Relaxed structures: P63/mmc Lu(0001) on P-3m1 CaMg2Sb2(0001)

7 cells of Lu(0001) on 4 of CaMg2Sb2(0001), with [41-50] along [11-20]; the film is strained by +0.5% and +0.5% in the plane and −0.2% along its normal. The learned potential PET-MAD placed the film on the substrate, for up to three pairs of terminations. DFT then relaxed up to 6 Å on each side of the interface, with the rest of the substrate held and the rest of the film rigid, and the same atoms of each slab alone.

The interface (Ca12Lu35Mg24Sb24), relaxed in r2SCAN+rVV10:
95
Lattice="9.3036 0 0 -4.6518 8.0572 0 0 0 48" pbc="T T F"
Mg 2.323 1.347 7.43
Mg 6.975 1.347 7.43
Mg -0.003 5.376 7.43
Mg 4.649 5.376 7.43
Sb -0.001 2.689 8.024
Sb 4.651 2.689 8.024
Sb -2.327 6.717 8.024
Sb 2.325 6.717 8.024
Ca 0.004 0.002 9.981
Ca 4.655 0.002 9.981
Ca -2.322 4.031 9.981
Ca 2.33 4.031 9.981
Sb 2.326 1.343 11.807
Sb 6.978 1.343 11.807
Sb 0 5.371 11.807
Sb 4.652 5.371 11.807
Mg 0 2.686 12.735
Mg 4.652 2.686 12.735
Mg -2.326 6.714 12.735
Mg 2.326 6.714 12.735
Mg 2.326 1.343 14.713
Mg 6.978 1.343 14.713
Mg 0 5.371 14.713
Mg 4.652 5.371 14.713
Sb 0 2.686 15.64
Sb 4.652 2.686 15.64
Sb -2.326 6.714 15.64
Sb 2.326 6.714 15.64
Ca 0 0 17.493
Ca 4.652 0 17.493
Ca -2.326 4.029 17.493
Ca 2.326 4.029 17.493
Sb 2.326 1.343 19.345
Sb 6.978 1.343 19.345
Sb 0 5.371 19.345
Sb 4.652 5.371 19.345
Mg 0 2.686 20.273
Mg 4.652 2.686 20.273
Mg -2.326 6.714 20.273
Mg 2.326 6.714 20.273
Mg 2.326 1.343 22.251
Mg 6.978 1.343 22.251
Mg 0 5.371 22.251
Mg 4.652 5.371 22.251
Sb -0.005 2.715 23.172
Sb 4.678 2.677 23.172
Sb -2.349 6.697 23.174
Sb 2.327 6.715 23.21
Ca 0.014 0.107 24.942
Ca 2.401 3.968 24.94
Ca -0.095 8.028 24.934
Ca -2.327 4.035 25.154
Sb 2.33 1.339 26.936
Sb -0.39 5.834 27.145
Sb 7.584 1.496 27.153
Sb 4.453 4.768 27.168
Mg 4.958 1.957 27.708
Mg 0.476 3.308 27.692
Mg -3.087 6.792 27.669
Mg 2.352 6.75 27.658
Lu -2.292 4.019 29.397
Lu 0.403 1.253 29.892
Lu 3.217 3.011 29.921
Lu -1.325 7.756 29.917
Lu 0.951 5.363 30.117
Lu 4.229 6.151 30.127
Lu 6.49 0.544 30.151
Lu 5.576 2.613 32.489
Lu -0.404 3.505 32.467
Lu -2.855 5.936 32.488
Lu 2.323 1.323 32.629
Lu 8.334 0.136 32.755
Lu 2.931 4.777 32.75
Lu 0.349 7.131 32.75
Lu 6.318 0.564 35.347
Lu 0.337 1.715 35.347
Lu 3.659 2.866 35.347
Lu 6.982 4.017 35.347
Lu 1.001 5.168 35.347
Lu 4.324 6.319 35.347
Lu -1.657 7.47 35.347
Lu 8.314 0.177 38.055
Lu 2.333 1.328 38.055
Lu 5.656 2.479 38.055
Lu -0.325 3.63 38.055
Lu 2.997 4.781 38.055
Lu -2.983 5.932 38.055
Lu 0.339 7.083 38.055
Lu 6.33 0.557 40.676
Lu 0.349 1.708 40.676
Lu 3.671 2.859 40.676
Lu -2.31 4.01 40.676
Lu 1.013 5.161 40.676
Lu 4.336 6.312 40.676
Lu -1.645 7.463 40.676

The strained slab of P63/mmc Lu(0001) alone (Lu35), relaxed in r2SCAN+rVV10:
35
Lattice="9.3036 0 0 -4.6518 8.0572 0 0 0 24" pbc="T T F"
Lu 6.307 0.572 6.56
Lu 0.326 1.723 6.562
Lu 3.649 2.874 6.561
Lu 6.972 4.025 6.561
Lu 0.99 5.175 6.562
Lu 4.313 6.327 6.562
Lu -1.668 7.478 6.562
Lu 8.313 0.207 9.257
Lu 2.332 1.359 9.257
Lu 5.655 2.51 9.256
Lu -0.326 3.661 9.258
Lu 2.996 4.811 9.257
Lu -2.984 5.963 9.257
Lu 0.338 7.114 9.257
Lu 6.316 0.577 12.002
Lu 0.335 1.728 12.002
Lu 3.658 2.88 12.002
Lu -2.323 4.03 12.002
Lu 1 5.181 12.002
Lu 4.322 6.332 12.002
Lu -1.658 7.484 12.002
Lu 8.312 0.191 14.711
Lu 2.331 1.342 14.711
Lu 5.654 2.493 14.711
Lu -0.327 3.644 14.711
Lu 2.996 4.795 14.711
Lu -2.985 5.946 14.711
Lu 0.338 7.097 14.711
Lu 6.328 0.57 17.331
Lu 0.347 1.721 17.331
Lu 3.67 2.872 17.331
Lu -2.311 4.023 17.331
Lu 1.012 5.174 17.331
Lu 4.334 6.325 17.331
Lu -1.647 7.476 17.331
